Relaxed surfaces of Y4NiS3 (R-3m)

Miller indices refer to the conventional cell with roughly a = 3.8 Å, c = 38.8 Å. A slab's termination, or an adsorbate's site, needn't be the most stable one. Unless it was free, the lattice is the bulk crystal's, which may come from another functional.

A (01-18) slab (4 Ni, 12 S and 16 Y atoms), relaxed in LDA:
32
Lattice="3.7789 0 0 0 15.6491 0 0 0 23.5099" pbc="T T F"
S 0 4.179 7.464
S 0 8.03 7.485
S 0 0.304 7.652
Y 1.889 6.107 7.739
Ni 0 12.051 7.74
Y 1.889 2.273 7.834
Y 1.889 10.096 7.92
Y 1.889 13.914 7.87
Y 0 4.261 10.282
S 1.889 6.185 10.337
Y 0 8.177 10.306
S 1.889 2.338 10.409
Y 0 12.002 10.405
Y 0 0.41 10.452
Ni 1.889 10.035 10.546
S 1.889 14.098 10.513
S 0 4.425 12.997
Ni 0 8.488 12.964
S 0 0.535 13.101
Y 1.889 2.464 13.058
Y 1.889 6.52 13.105
Y 1.889 10.346 13.204
S 0 12.338 13.173
Y 1.889 14.262 13.228
Y 0 4.609 15.639
Y 0 8.427 15.59
Y 0 0.601 15.676
Ni 1.889 6.471 15.77
Y 0 12.416 15.771
S 1.889 2.57 15.858
S 1.889 10.493 16.025
S 1.889 14.344 16.046

A (0 1 -1 11) slab (5 Ni, 15 S and 20 Y atoms), relaxed in LDA with the first 14 atoms held:
40
Lattice="3.7789 0 0 1.8894 17.684 0 0 0 26.9524" pbc="T T F"
S 1.889 7.65 11.526
Y 3.779 9.564 11.809
S 1.889 11.476 12.091
Y 3.779 13.481 12.458
Ni 1.889 15.382 12.728
Y 3.779 17.283 12.999
S 3.779 1.604 13.366
Y 1.889 3.516 13.648
S 3.779 5.43 13.93
Y 1.889 7.343 14.213
S 3.779 9.256 14.495
Y 1.889 11.261 14.862
Ni 3.779 13.161 15.132
Y 1.889 15.062 15.403
Y 1.89 0.594 7.903
Ni 3.779 2.337 7.908
Y 1.89 4.159 8.377
S 3.779 6.138 8.428
Y 1.889 7.985 8.983
S 3.779 9.913 8.975
Y 1.889 11.75 9.53
S 3.779 13.653 9.567
Y 1.889 15.614 10.096
Ni 3.779 17.525 10.329
Y 3.779 1.789 10.581
S 1.889 3.821 11.002
Y 3.779 5.762 11.219
S 3.779 17.042 15.729
Y 3.779 1.261 16.09
S 1.889 3.195 16.314
Y 3.779 5.119 16.702
S 1.889 7.071 16.933
Y 3.779 9.073 17.153
Ni 1.889 10.89 17.488
Y 3.778 12.831 17.668
S 1.889 14.776 18.275
Y 3.779 16.678 18.293
S 3.779 0.821 18.879
Y 1.889 2.79 18.885
S 3.779 4.537 19.275

A (01-15) slab (8 Ni, 24 S and 32 Y atoms), relaxed in LDA:
64
Lattice="3.7789 0 0 0 28.1768 0 0 0 27.3696" pbc="T T F"
Ni 0 28.051 7.697
S 1.889 10.136 8.29
Y 0 12.028 8.314
S 0 24.24 8.312
Y 1.889 26.31 8.287
Y 0 8.337 8.926
Y 1.889 22.434 8.943
S 1.889 6.409 9.004
S 0 20.517 9.019
Y 0 4.619 9.679
Y 1.889 18.732 9.694
S 0 16.776 9.83
S 1.889 2.693 9.851
Y 0 0.621 10.165
Y 1.889 14.782 10.299
Ni 0 12.867 10.631
Ni 1.889 26.885 10.776
Y 1.889 10.946 11.099
Y 0 24.994 11.082
S 0 8.939 11.45
S 1.889 23.023 11.472
Y 1.889 7.031 11.764
Y 0 21.116 11.778
S 0 5.161 12.208
S 1.889 19.247 12.22
Y 1.889 3.253 12.553
Y 0 17.342 12.562
S 0 1.381 12.923
S 1.889 15.444 12.925
Y 0 13.437 13.249
Y 1.889 27.587 13.284
Ni 1.889 11.532 13.712
Ni 0 25.665 13.658
Y 0 9.61 14.086
Y 1.889 23.76 14.12
S 1.889 7.639 14.447
S 0 21.753 14.444
Y 0 5.767 14.816
Y 1.889 19.856 14.808
S 0 17.95 15.149
S 1.889 3.859 15.162
Y 0 1.989 15.605
Y 1.889 16.081 15.592
S 1.889 0.082 15.919
S 0 14.174 15.898
Y 1.889 12.203 16.287
Y 0 26.252 16.27
Ni 0 10.313 16.594
Ni 1.889 24.33 16.739
Y 0 22.415 17.071
Y 1.889 8.4 17.204
S 0 6.328 17.518
S 1.889 20.421 17.54
Y 1.889 4.401 17.69
Y 0 18.465 17.676
Y 1.889 0.684 18.444
S 0 2.611 18.366
Y 0 14.763 18.426
S 1.889 16.68 18.35
Y 0 10.887 19.083
S 1.889 12.957 19.058
Y 1.889 25.169 19.056
S 0 27.061 19.079
Ni 1.889 9.146 19.672

A (0001) slab (1 Ni, 3 S and 4 Y atoms), relaxed in LDA with the first 4 atoms held:
8
Lattice="3.7789 0 0 -1.8894 3.2726 0 0 0 26.5678" pbc="T T F"
Y 0 2.182 10.809
S 0 0 12.531
Y 1.889 1.091 14.127
S 0 2.182 15.725
Y 0 0 7.801
Ni 1.889 1.091 9.153
Y 0 0 17.499
S 1.889 1.091 18.836
